Relaxed point defects in LuAlO3 (Pnma)

Each is one defect in a periodic cell, named by the atoms that it adds and removes. Nearby atoms may have rearranged, and its site needn't be the most stable one. Unless it was free, the lattice is the bulk crystal's, which may come from another functional.

One interstitial Se atom (Al16Lu16O48Se, charge -2), loosely relaxed in r2SCAN:
81
Lattice="0 0 10.188 -5.3296 -7.3072 5.094 5.3296 -7.3072 5.094" pbc="T T T"
Lu -0.331 -1.903 2.719
O 1.069 -3.312 3.592
O -1.605 -3.315 4.115
O -0.272 -5.487 4.677
Al 0.008 -7.262 5.109
Lu -2.449 -5.486 5.132
Al 0.008 -3.712 5.109
Al -0.013 -0.129 5.09
Lu 3.012 -5.487 5.521
O 0.169 -1.936 5.501
O -3.688 -7.015 6.216
O 1.562 -6.981 6.188
O 1.561 -3.992 6.189
O 4.319 -7.05 6.719
O -1.056 -6.947 6.689
O -1.057 -4.028 6.687
O 2.842 -9.145 7.118
O -2.517 -9.103 7.329
Lu 0.354 -5.486 7.608
Al 2.624 -10.929 7.685
Lu -0.296 -9.038 7.711
Al 2.68 -7.387 7.673
Al -2.636 -7.293 7.715
Al -2.635 -3.681 7.715
Lu -0.294 -1.935 7.71
O 2.618 -5.488 7.958
O -2.818 -5.487 8.228
O -4.283 -7.648 8.689
O 1.14 -7.563 8.745
O 1.142 -3.411 8.746
O 1.191 -10.329 8.782
O -1.532 -10.493 9.248
O 3.734 -7.693 9.207
O -1.541 -7.607 9.248
O -1.54 -3.367 9.247
Se 0.078 -12.794 9.512
O -0.043 -5.487 9.79
Lu -3.006 -9.134 10.046
Lu 2.789 -5.487 10.155
Al 0.014 -10.703 10.289
Lu 2.421 -9.105 10.288
Al 0.049 -7.289 10.276
Al 0.049 -3.685 10.276
Al 0.015 -0.271 10.29
Lu -2.228 -5.487 10.375
O 0.22 -9.029 10.804
O 0.22 -1.945 10.804
O -3.671 -7.015 11.149
O 1.64 -11.266 11.312
O 1.631 -6.958 11.296
O 1.631 -4.016 11.296
O -1.011 -11.231 11.811
O 4.522 -7.413 11.797
O -1.042 -6.944 11.787
O -1.043 -4.029 11.786
O 3.475 -5.487 12.121
O -2.487 -9.137 12.212
O 2.813 -9.178 12.424
Lu 0.361 -12.794 12.732
Al -2.649 -10.895 12.767
Al -2.705 -7.354 12.779
Al 2.84 -7.098 12.833
Lu 0.356 -5.486 12.76
Lu -0.33 -9.073 12.907
O -2.83 -5.488 13.121
O 1.048 -10.634 13.785
O 1.068 -7.662 13.78
O -4.139 -7.953 13.875
O 2.185 -5.488 13.86
O -1.594 -10.59 14.301
O 3.798 -7.788 14.342
O -1.605 -7.661 14.303
O -0.239 -12.795 14.927
Lu 2.326 -9.147 15.14
Al -0.012 -10.845 15.28
Lu -2.908 -9.177 15.381
O 0.17 -9.038 15.691
O 1.658 -11.268 16.244
O -0.807 -10.868 16.892
Lu 0.269 -12.795 17.22
Al -2.489 -11.182 17.927

One interstitial Se atom (Al16Lu16O48Se), loosely relaxed in r2SCAN:
81
Lattice="0 0 10.188 -5.3296 -7.3072 5.094 5.3296 -7.3072 5.094" pbc="T T T"
Lu -0.237 -1.757 2.549
O 1.146 -3.273 3.609
O -1.238 -3.298 3.705
O -0.23 -5.497 4.704
Lu -2.488 -6.048 5
Se -2.589 -3.587 5.018
Al 0.04 -7.32 5.122
Lu 3.056 -5.436 5.209
Al 0.02 -3.674 5.161
O 0.078 -1.817 5.592
O 1.602 -6.93 6.1
O 1.615 -4.003 6.107
O -3.841 -7.077 6.242
O -1.108 -6.985 6.633
O 4.247 -6.929 6.578
O -0.851 -3.892 6.931
O 2.84 -9.12 7.114
O -2.531 -9.136 7.199
Lu 0.362 -5.508 7.543
Al 2.685 -7.308 7.584
Al -2.663 -10.953 7.68
Lu -0.343 -9.097 7.747
Al -2.669 -7.307 7.708
Al -2.642 -3.677 7.73
Lu -0.334 -1.858 7.769
O 2.553 -5.467 8.09
O -2.832 -5.494 8.16
O 0.839 -10.735 8.362
O -4.225 -7.665 8.722
O 1.123 -7.617 8.672
O 1.142 -3.292 8.705
O 3.853 -7.567 9.042
O -1.59 -10.593 9.201
O -1.591 -7.68 9.199
O -1.614 -3.282 9.225
O -0.067 -12.789 9.708
O -0.153 -5.487 9.653
Al 0.016 -10.924 10.136
Lu -3.038 -9.162 10.097
Al -5.311 -7.289 10.192
Al -0.046 -7.275 10.18
Lu 2.99 -5.338 10.25
Al -0.026 -3.679 10.16
Lu 2.486 -8.473 10.343
Lu -2.335 -5.492 10.292
O 0.26 -9.101 10.616
O 0.119 -1.84 10.59
O -3.775 -6.99 11.211
O 1.557 -3.97 11.24
O 1.523 -6.794 11.282
O 1.378 -11.37 11.46
O 4.127 -6.973 11.644
O -1.099 -4.074 11.599
O -1.091 -11.302 11.704
O -1.062 -6.972 11.708
O -2.493 -9.148 12.223
O 2.759 -9.08 12.425
Al -2.657 -7.364 12.643
Lu 0.272 -12.81 12.723
Al -2.652 -10.949 12.719
Lu 0.243 -5.402 12.736
Lu -0.273 -9.164 12.761
Al 2.639 -7.219 12.863
O -2.768 -5.521 13.068
O 2.49 -5.442 13.278
O 1.07 -10.568 13.818
O -4.162 -7.63 13.818
O 1.05 -7.629 13.782
O -1.555 -7.762 14.229
O -1.571 -10.616 14.255
O 3.764 -7.603 14.275
O -0.139 -12.768 14.867
Lu -3.009 -9.233 15.233
Lu 2.328 -9.123 15.168
Al 0.018 -10.931 15.302
Al 5.309 -7.314 15.279
O 0.154 -9.122 15.808
O 1.602 -11.325 16.232
O -1.144 -11.319 16.772
Lu 0.328 -12.752 17.713
Al 2.648 -10.934 17.715

One interstitial Se atom (Al16Lu16O48Se, charge +2), loosely relaxed in r2SCAN:
81
Lattice="0 0 10.188 -5.3296 -7.3072 5.094 5.3296 -7.3072 5.094" pbc="T T T"
Lu -0.243 -1.745 2.54
O 1.147 -3.278 3.553
O -1.324 -3.235 3.832
O -0.232 -5.497 4.634
Lu -2.475 -6.172 4.961
Al 0.115 -3.679 5.027
Al 0.062 -7.317 5.108
Lu 3.04 -5.464 5.174
Se -2.592 -3.68 5.181
O 0.116 -1.842 5.58
O 1.597 -6.915 6.095
O 1.56 -4.038 6.096
O -3.857 -7.072 6.256
O -1.108 -6.979 6.614
O 4.233 -6.937 6.574
O -1.197 -3.917 6.573
O -2.502 -9.137 7.187
O 2.848 -9.099 7.153
Lu 0.309 -5.49 7.532
Al 2.673 -7.267 7.581
Al 2.65 -3.657 7.617
Al -2.637 -10.954 7.655
Al -2.666 -7.303 7.702
Lu -0.368 -1.788 7.732
Lu -0.31 -9.122 7.764
O 2.502 -5.46 8.103
O -2.846 -5.476 8.178
O 1.074 -7.587 8.639
O 1.047 -3.305 8.605
O -4.235 -7.664 8.719
O 1.216 -10.642 8.751
O 3.828 -7.506 9.074
O -1.545 -10.592 9.181
O -1.596 -7.679 9.176
O -1.594 -3.27 9.162
O -0.065 -12.77 9.706
O -0.192 -5.473 9.657
Lu -3.008 -9.139 10.089
Al -0.025 -3.672 10.137
Al -0.058 -10.925 10.236
Lu 2.383 -8.528 10.222
Al -5.304 -7.302 10.207
Al -0.078 -7.26 10.165
Lu 3.041 -5.366 10.241
Lu -2.364 -5.482 10.307
O 0.202 -9.091 10.635
O 0.117 -1.841 10.581
O -3.754 -6.998 11.217
O 1.558 -6.82 11.229
O 1.602 -3.967 11.182
O 1.343 -11.348 11.507
O -1.064 -4.024 11.628
O -1.124 -11.334 11.715
O -1.065 -6.961 11.697
O 4.205 -6.984 11.69
O -2.493 -9.17 12.216
O 2.741 -9.084 12.35
Al -2.638 -7.388 12.623
Al -2.588 -3.626 12.626
Lu 0.295 -5.45 12.675
Lu 0.244 -12.858 12.757
Lu -0.274 -9.164 12.789
Al 2.649 -7.24 12.812
Al 2.57 -10.947 12.922
O -2.742 -5.508 13.088
O 2.509 -5.445 13.232
O -4.144 -7.613 13.823
O 1.071 -7.63 13.766
O 1.072 -10.539 13.884
O -1.529 -7.817 14.206
O -1.588 -10.646 14.278
O 3.766 -7.606 14.258
O -0.094 -12.755 14.907
Lu -3.019 -9.275 15.229
Lu 2.351 -9.083 15.213
Al 0.027 -10.914 15.346
Al 5.308 -7.309 15.282
O 0.175 -9.104 15.83
O 1.595 -11.288 16.342
O -1.05 -11.285 16.853
Lu 0.365 -12.793 17.727

One interstitial Se atom (Al16Lu16O48Se, charge +4), loosely relaxed in r2SCAN:
81
Lattice="0 0 10.188 -5.3296 -7.3072 5.094 5.3296 -7.3072 5.094" pbc="T T T"
Lu -0.305 -1.848 2.572
O 1.114 -3.262 3.552
O -1.539 -3.423 4.148
Lu -3.578 -5.496 4.596
O -0.008 -5.494 4.704
Al 0.161 -3.523 5.044
Al -0.028 -0.079 5.078
Lu 2.935 -5.494 5.158
O 0.163 -1.846 5.638
Se -1.418 -5.498 5.715
O 1.628 -6.99 6.121
O 1.626 -3.998 6.122
O -3.811 -6.968 6.159
O 4.241 -6.993 6.621
O -0.922 -6.828 6.667
O -0.926 -4.163 6.663
O -2.463 -9.069 7.131
O 2.819 -9.179 7.22
Al -2.666 -10.943 7.639
Al 2.712 -7.366 7.646
Al -2.785 -7.333 7.709
Lu -0.301 -9.214 7.784
Lu 0.598 -5.492 7.817
Lu -0.301 -1.774 7.784
O -2.829 -5.495 8.097
O 2.672 -5.494 8.143
O 1.091 -7.644 8.643
O 1.092 -3.345 8.644
O 1.11 -10.768 8.699
O -4.29 -7.696 8.678
O -1.573 -7.633 9.126
O -1.571 -3.357 9.123
O -1.608 -10.561 9.155
O 3.765 -7.727 9.162
O -0.303 -12.802 9.632
O -0.089 -5.494 9.827
Lu 2.372 -9.182 10.106
Al -0.144 -10.894 10.214
Lu -2.952 -9.07 10.151
Al 0.02 -7.341 10.182
Al 0.021 -3.647 10.182
Lu -2.311 -5.492 10.274
Lu 2.987 -5.496 10.315
O 0.147 -9.144 10.597
O 0.146 -1.845 10.597
O -3.729 -7.017 11.153
O 1.602 -7.003 11.212
O 1.602 -3.985 11.213
O 1.517 -11.329 11.253
O -1.089 -11.303 11.713
O -1.033 -7.033 11.702
O 4.228 -7.017 11.708
O -1.034 -3.955 11.7
O 2.866 -9.227 12.225
O -2.51 -9.115 12.315
Lu 0.347 -5.493 12.523
Lu 0.236 -12.8 12.747
Al -2.617 -10.929 12.739
Al 2.663 -7.353 12.733
Al -2.609 -7.319 12.678
Al -2.609 -3.669 12.679
Al 2.547 -10.964 12.8
Lu -0.303 -9.138 12.759
O -2.733 -5.494 12.894
O 2.476 -5.495 13.204
O 1.114 -7.727 13.74
O 1.042 -10.601 13.771
O -4.221 -7.528 13.792
O 3.721 -7.735 14.25
O -1.562 -10.57 14.254
O -1.54 -7.564 14.342
O -0.142 -12.802 14.924
Lu 2.379 -9.227 15.244
Lu -2.959 -9.118 15.198
Al 0.163 -7.468 15.233
Al -0.028 -10.911 15.265
Al 5.185 -7.403 15.309
O 0.163 -9.144 15.826
O 1.6 -11.278 16.248
O -1.103 -11.279 16.799
Lu 0.282 -12.8 17.419

One interstitial Se atom (Al16Lu16O48Se, charge -1, atomic moments summing to 0.8 μB), loosely relaxed in r2SCAN:
81
Lattice="0 0 10.188 -5.3296 -7.3072 5.094 5.3296 -7.3072 5.094" pbc="T T T"
Lu -0.123 -1.703 2.541
O -0.805 -3.538 3.303
O 1.337 -3.113 3.755
Se -2.337 -3.274 4.69
O -0.155 -5.499 4.752
Al 0.019 -7.33 5.141
Al 0.08 -3.639 5.119
Lu -2.396 -5.757 5.212
Lu 3.047 -5.416 5.233
O 0.152 -1.794 5.641
O 1.618 -6.956 6.117
O -3.81 -7.111 6.173
O 1.619 -4.004 6.173
O 4.261 -6.925 6.58
O -1.069 -6.996 6.668
O -0.95 -3.97 6.829
O 2.905 -9.157 7.062
O -2.506 -9.132 7.159
Lu 0.383 -5.507 7.517
Al 2.714 -7.354 7.584
Al -2.658 -10.927 7.735
Al -2.652 -7.337 7.679
Lu -0.321 -9.132 7.766
Lu -0.384 -1.885 7.766
O -2.827 -5.518 8.079
O 2.575 -5.489 8.131
O 0.825 -10.781 8.405
O -4.177 -7.607 8.748
O 1.142 -7.646 8.678
O 1.1 -3.33 8.712
O 3.899 -7.63 9.025
O -1.638 -3.284 9.131
O -1.534 -10.563 9.24
O -1.578 -7.686 9.187
O -0.166 -5.523 9.6
O -0.138 -12.81 9.701
Al -0.083 -3.714 10.131
Al 0.081 -10.95 10.162
Lu -2.952 -9.109 10.2
Al -5.315 -7.29 10.207
Al -0.066 -7.27 10.191
Lu -2.416 -5.553 10.195
Lu 2.941 -5.282 10.303
Lu 2.461 -8.363 10.392
O 0.063 -1.858 10.573
O 0.259 -9.096 10.664
O -3.789 -6.962 11.258
O 1.453 -6.726 11.313
O 1.474 -3.939 11.309
O 1.425 -11.528 11.369
O -1.249 -4.239 11.403
O 4.059 -6.961 11.63
O -1.116 -7.01 11.717
O -1.081 -11.275 11.751
O -2.515 -9.142 12.345
O 2.709 -9.08 12.419
Al -2.628 -3.67 12.579
Lu 0.264 -12.806 12.722
Al 2.637 -10.993 12.723
Al -2.689 -7.324 12.749
Lu 0.14 -5.4 12.726
Al -2.657 -10.962 12.768
Lu -0.314 -9.145 12.788
Al 2.587 -7.192 12.895
O -2.789 -5.534 13.199
O 2.441 -5.419 13.315
O 1.026 -10.615 13.776
O -4.274 -7.673 13.766
O 1.016 -7.65 13.797
O -1.609 -10.611 14.314
O -1.615 -7.68 14.316
O 3.714 -7.608 14.277
O -0.175 -12.775 14.876
Lu 2.326 -9.157 15.148
Lu -3.06 -9.166 15.215
Al -0.006 -10.949 15.314
Al 5.289 -7.308 15.254
O 0.159 -9.144 15.807
O 1.56 -11.357 16.238
O -1.167 -11.331 16.808
Lu 0.325 -12.758 17.747

One interstitial Se atom (Al16Lu16O48Se, charge +1, atomic moments summing to 0.8 μB), loosely relaxed in r2SCAN:
81
Lattice="0 0 10.188 -5.3296 -7.3072 5.094 5.3296 -7.3072 5.094" pbc="T T T"
Lu -0.251 -1.762 2.551
O 1.113 -3.287 3.575
O -1.341 -3.22 3.808
O -0.239 -5.497 4.661
Lu -2.467 -6.145 4.966
Al 0.058 -7.322 5.113
Al 0.049 -3.677 5.102
Lu 3.041 -5.449 5.189
O 0.088 -1.819 5.578
O 1.596 -6.917 6.097
O 1.589 -4.011 6.093
O -3.851 -7.062 6.251
O -1.104 -6.984 6.623
O 4.231 -6.934 6.568
O -0.965 -3.882 6.795
O 2.841 -9.104 7.13
O -2.53 -9.136 7.193
Lu 0.339 -5.485 7.542
Al 2.675 -7.283 7.583
Al 2.661 -3.649 7.616
Al -2.658 -10.952 7.664
Lu -0.337 -9.112 7.748
Al -2.671 -7.304 7.704
Lu -0.35 -1.832 7.741
O 2.53 -5.46 8.096
O -2.836 -5.485 8.172
O 0.98 -10.705 8.502
O -4.231 -7.665 8.717
O 1.103 -7.609 8.655
O 1.099 -3.29 8.66
O 3.852 -7.513 9.047
O -1.59 -10.593 9.188
O -1.59 -7.677 9.186
O -1.6 -3.28 9.215
O -0.076 -12.778 9.705
O -0.165 -5.478 9.664
Lu -3.036 -9.151 10.087
Se 2.651 -10.976 10.222
Al -0.055 -10.922 10.181
Al -5.301 -7.288 10.2
Al -0.048 -7.275 10.169
Lu 3.027 -5.358 10.245
Al -0.017 -3.671 10.16
Lu 2.464 -8.497 10.283
Lu -2.336 -5.487 10.3
O 0.235 -9.103 10.614
O 0.126 -1.837 10.594
O -3.757 -6.99 11.212
O 1.591 -3.97 11.206
O 1.552 -6.819 11.252
O 1.309 -11.356 11.521
O -1.062 -4.035 11.642
O -1.12 -11.322 11.704
O -1.053 -6.97 11.701
O 4.175 -6.975 11.667
O -2.495 -9.159 12.212
O 2.754 -9.086 12.388
Al -2.641 -7.377 12.627
Al -2.633 -3.622 12.613
Lu 0.248 -12.848 12.745
Lu 0.288 -5.437 12.7
Lu -0.269 -9.172 12.769
Al 2.656 -7.232 12.832
Al 2.64 -10.969 12.886
O -2.742 -5.511 13.073
O 2.506 -5.445 13.25
O -4.142 -7.622 13.823
O 1.068 -7.628 13.77
O 1.082 -10.545 13.856
O -1.526 -7.802 14.207
O -1.575 -10.636 14.261
O 3.772 -7.613 14.261
O -0.105 -12.757 14.892
Lu -3.009 -9.258 15.229
Lu 2.344 -9.101 15.191
Al 0.028 -10.922 15.322
Al 5.31 -7.312 15.28
O 0.169 -9.114 15.819
O 1.612 -11.307 16.273
O -1.09 -11.301 16.815
Lu 0.36 -12.761 17.729

One interstitial Se atom (Al16Lu16O48Se, charge +3, atomic moments summing to 0.9 μB), loosely relaxed in r2SCAN:
81
Lattice="0 0 10.188 -5.3296 -7.3072 5.094 5.3296 -7.3072 5.094" pbc="T T T"
Al 2.631 -3.681 2.575
Lu -0.318 -1.884 2.617
O 1.045 -3.356 3.608
O -1.609 -3.354 4.079
Lu -3.252 -5.481 4.675
O -0.224 -5.48 4.891
Al 5.254 -7.365 5.141
Al -0.004 -3.607 5.097
Al -0.026 -0.05 5.1
Lu 2.992 -5.48 5.186
O 0.13 -1.841 5.617
O -3.791 -6.985 6.2
O 1.61 -6.944 6.167
O 1.608 -4.016 6.169
Se -1.531 -5.48 6.5
O 4.252 -6.957 6.63
O -1.07 -7.244 6.724
O -1.073 -3.715 6.723
O -2.576 -9.204 7.2
O 2.821 -9.138 7.193
Al -2.8 -7.497 7.737
Al 2.734 -7.354 7.664
Lu -0.334 -9.195 7.788
Lu 0.7 -5.483 7.787
Lu -0.335 -1.763 7.789
O -2.719 -5.48 8.07
O 2.734 -5.481 8.178
O 1.116 -10.717 8.716
O -4.308 -7.686 8.686
O 1.101 -7.636 8.679
O 1.101 -3.325 8.681
O -1.602 -10.624 9.19
O -1.638 -7.698 9.194
O 3.758 -7.709 9.182
O -1.638 -3.263 9.193
O -0.104 -12.787 9.704
O -0.173 -5.48 9.73
Lu 2.358 -9.14 10.131
Al -0.075 -10.903 10.235
Lu -3.017 -9.165 10.171
Al -0.009 -7.308 10.199
Al -0.009 -3.652 10.199
Lu -2.328 -5.48 10.365
Lu 3.007 -5.48 10.351
O 0.144 -9.123 10.635
O 0.144 -1.837 10.634
O -3.761 -7.028 11.177
O 1.561 -6.924 11.237
O 1.559 -4.034 11.239
O 1.537 -11.282 11.294
O -1.078 -11.311 11.724
O -1.056 -6.982 11.714
O 4.226 -6.974 11.727
O -1.056 -3.979 11.714
O -2.51 -9.129 12.287
O 2.753 -9.063 12.294
Lu 0.245 -12.788 12.729
Al -2.648 -7.339 12.678
Lu 0.295 -5.482 12.693
Al -2.597 -10.913 12.758
Al 2.529 -10.77 12.831
Lu -0.319 -9.074 12.806
Al 2.63 -7.279 12.762
O -2.781 -5.48 12.856
O 2.497 -5.48 13.24
O 1.022 -10.582 13.781
O -4.215 -7.551 13.809
O 1.044 -7.604 13.794
O -1.571 -10.561 14.275
O -1.61 -7.608 14.268
O 3.726 -7.643 14.285
O -0.113 -12.787 14.889
Lu -2.972 -9.127 15.225
Al -0.026 -10.91 15.288
Lu 2.312 -9.101 15.266
Al -0.004 -7.353 15.284
O 0.129 -9.119 15.804
O 1.567 -11.24 16.273
O -1.104 -11.294 16.821
Lu 0.282 -12.789 17.563
Al 2.681 -10.929 17.773
